Relaxed structures: Ibam SiSe2(010) on F-43m ZnSe(110)

2 cells of SiSe2(010) on 3 of ZnSe(110), with [001] along [001]; the film is strained by −0.3% and −3.5% in the plane and +2.9% along its normal. The learned potential PET-MAD placed the film on the substrate, for up to three pairs of terminations. DFT then relaxed up to 6 Å on each side of the interface, with the rest of the substrate held and the rest of the film rigid, and the same atoms of each slab alone.

The interface (62 Se, 16 Si and 30 Zn atoms), relaxed in r2SCAN+rVV10:
108
Lattice="0 5.6447 0 -11.9743 0 0 0 0 51.84" pbc="T T F"
Se -7.986 4.357 6.531
Se -3.995 4.357 6.531
Se -0.003 4.357 6.531
Zn -9.983 3.236 7.164
Zn -5.992 3.236 7.164
Zn -2 3.236 7.164
Zn -7.982 5.633 8.6
Zn -3.991 5.633 8.6
Zn 0.001 5.633 8.6
Se -9.979 1.408 8.701
Se -5.988 1.408 8.701
Se -1.996 1.408 8.701
Zn -9.977 2.833 10.7
Zn -5.986 2.833 10.7
Zn -1.994 2.833 10.7
Se -7.982 4.252 10.656
Se -3.991 4.252 10.656
Se 0 4.252 10.656
Zn -7.983 0 12.669
Zn -3.991 0 12.669
Zn 0 0 12.669
Se -9.979 1.411 12.669
Se -5.987 1.411 12.669
Se -1.996 1.411 12.669
Zn -9.979 2.822 14.665
Zn -5.987 2.822 14.665
Zn -1.996 2.822 14.665
Se -7.983 4.234 14.665
Se -3.991 4.234 14.665
Se 0 4.234 14.665
Zn -7.983 0 16.661
Zn -3.991 0 16.661
Zn 0 0 16.661
Se -9.979 1.411 16.661
Se -5.987 1.411 16.661
Se -1.996 1.411 16.661
Zn -9.979 2.822 18.657
Zn -5.987 2.822 18.657
Zn -1.996 2.822 18.657
Se -7.983 4.234 18.657
Se -3.991 4.234 18.657
Se 0 4.234 18.657
Zn -7.989 0.019 20.619
Zn -3.983 0.009 20.633
Zn -0.003 0.006 20.635
Se -9.987 1.432 20.672
Se -5.984 1.421 20.652
Se -1.992 1.433 20.676
Se -7.985 4.217 22.597
Se -3.988 4.216 22.623
Se -0.005 4.24 22.646
Zn -9.986 2.814 22.728
Zn -5.985 2.798 22.699
Zn -1.995 2.8 22.743
Zn -8 0.394 24.129
Zn -11.965 0.416 24.206
Zn -3.996 0.363 24.202
Se -6 1.508 24.741
Se -2.011 1.524 24.813
Se -9.961 1.552 24.799
Se -9.651 4.888 27.793
Se -3.691 5.22 27.808
Se -0.197 2.081 27.974
Se -6.237 2.419 28.129
Si -10.825 0.67 29.123
Si -10.826 3.48 29.138
Si -4.827 1.001 29.18
Si -4.822 3.809 29.2
Se -9.484 2.071 30.311
Se -3.421 2.396 30.298
Se -0.073 4.906 30.419
Se -5.997 5.231 30.519
Se -6.465 2.259 32.856
Se -0.478 2.259 32.856
Se -9.022 5.059 32.859
Se -3.035 5.059 32.859
Si -7.743 0.837 34.084
Si -1.756 0.837 34.084
Si -7.743 3.658 34.105
Si -1.756 3.658 34.105
Se -9.019 2.237 35.335
Se -3.032 2.237 35.335
Se -6.468 5.083 35.334
Se -0.481 5.083 35.334
Se -6.029 2.237 37.82
Se -0.042 2.237 37.82
Se -9.458 5.081 37.817
Se -3.471 5.081 37.817
Si -10.737 3.66 39.045
Si -4.75 3.66 39.045
Si -10.736 0.836 39.067
Si -4.749 0.836 39.067
Se -9.461 2.26 40.296
Se -3.474 2.26 40.296
Se -6.025 5.059 40.296
Se -0.038 5.059 40.296
Se -6.461 2.243 42.792
Se -0.474 2.243 42.792
Se -9.019 5.065 42.793
Se -3.032 5.065 42.793
Si -7.741 0.831 44.028
Si -1.753 0.831 44.028
Si -7.74 3.653 44.027
Si -1.753 3.653 44.027
Se -9.008 2.244 45.272
Se -3.021 2.244 45.272
Se -6.472 5.066 45.27
Se -0.485 5.066 45.27

The strained slab of Ibam SiSe2(010) alone (32 Se and 16 Si atoms), relaxed in r2SCAN+rVV10:
48
Lattice="0 5.6447 0 -11.9743 0 0 0 0 30.72" pbc="T T F"
Se -6.011 2.243 6.669
Se -0.038 2.245 6.676
Se -9.477 5.066 6.663
Se -3.476 5.064 6.672
Si -10.738 0.833 7.912
Si -4.746 0.83 7.912
Si -10.736 3.653 7.913
Si -4.744 3.651 7.913
Se -9.452 2.242 9.142
Se -3.466 2.24 9.149
Se -6.023 5.064 9.147
Se -0.034 5.065 9.155
Se -6.459 2.258 11.642
Se -0.472 2.258 11.642
Se -9.017 5.059 11.644
Se -3.029 5.059 11.644
Si -7.738 0.837 12.87
Si -1.75 0.837 12.87
Si -7.737 3.658 12.891
Si -1.75 3.658 12.891
Se -9.013 2.236 14.121
Se -3.026 2.236 14.121
Se -6.462 5.082 14.12
Se -0.475 5.082 14.12
Se -6.023 2.236 16.606
Se -0.036 2.236 16.606
Se -9.453 5.081 16.603
Se -3.465 5.081 16.603
Si -10.731 3.659 17.831
Si -4.744 3.659 17.831
Si -10.731 0.835 17.852
Si -4.744 0.835 17.852
Se -9.456 2.26 19.081
Se -3.468 2.26 19.081
Se -6.019 5.059 19.082
Se -0.032 5.059 19.082
Se -6.455 2.242 21.578
Se -0.468 2.242 21.578
Se -9.013 5.064 21.578
Se -3.026 5.064 21.578
Si -7.735 0.831 22.814
Si -1.748 0.831 22.814
Si -7.734 3.652 22.813
Si -1.747 3.652 22.813
Se -9.002 2.243 24.057
Se -3.015 2.243 24.057
Se -6.467 5.065 24.056
Se -0.479 5.065 24.056
